Relaxed crystal structures

Ba4SnI5 (C2/m), relaxed in r2SCAN+rVV10:
{"group": "C2/m", "cell": {"a": 25.676, "b": 6.298, "c": 11.494, "beta": 115.36}, "sites": [["Sn", "4i", 0.0615, 0, 0.0193], ["Ba", "4i", 0.4733, 0, 0.8018], ["Ba", "4i", 0.656, 0, 0.0303], ["Ba", "4i", 0.0999, 0, 0.741], ["Ba", "4i", 0.815, 0, 0.6593], ["I", "4i", 0.9477, 0, 0.6039], ["I", "4i", 0.577, 0, 0.6806], ["I", "4i", 0.3383, 0, 0.5584], ["I", "4i", 0.7776, 0, 0.9417], ["I", "4i", 0.2231, 0, 0.6845]]}

Mg3SnI4 (P21/m), relaxed in r2SCAN+rVV10:
{"group": "P2_1/m", "cell": {"a": 10.281, "b": 4.223, "c": 16.559, "beta": 121.64}, "sites": [["Sn", "2e", 1.0319, 0.25, 0.9575], ["Mg", "2e", 0.3123, 0.25, 0.9787], ["Mg", "2e", 0.7745, 0.25, 0.7813], ["Mg", "2e", 1.0618, 0.25, 0.424], ["I", "2e", 0.4343, 0.25, 0.285], ["I", "2e", 0.6367, 0.25, 0.1238], ["I", "2e", 0.7632, 0.25, 0.5884], ["I", "2e", 0.1681, 0.25, 0.6198]]}

CsSnI3 (Cmcm), no spin, relaxed in r2SCAN+rVV10:
{"group": "Cmcm", "cell": {"a": 4.664, "b": 15.259, "c": 12.256}, "sites": [["Sn", "4a", 0, 0, 0], ["Cs", "4c", 0, 0.251, 0.25], ["I", "4c", 0, 0.9538, 0.25], ["I", "8f", 0, 0.6392, 0.0396]]}

RbSnI3 (Cmcm), relaxed in r2SCAN:
{"group": "Cmcm", "cell": {"a": 4.674, "b": 15.438, "c": 12.02}, "sites": [["Sn", "4a", 0, 0, 0], ["Rb", "4c", 0, 0.2524, 0.25], ["I", "4c", 0, 0.9372, 0.25], ["I", "8f", 0, 0.6379, 0.0493]]}

CsSnI3 (Cmcm), relaxed in r2SCAN:
{"group": "Cmcm", "cell": {"a": 4.718, "b": 15.695, "c": 12.296}, "sites": [["Sn", "4a", 0, 0, 0], ["Cs", "4c", 0, 0.2527, 0.25], ["I", "4c", 0, 0.9513, 0.25], ["I", "8f", 0, 0.6357, 0.0408]]}
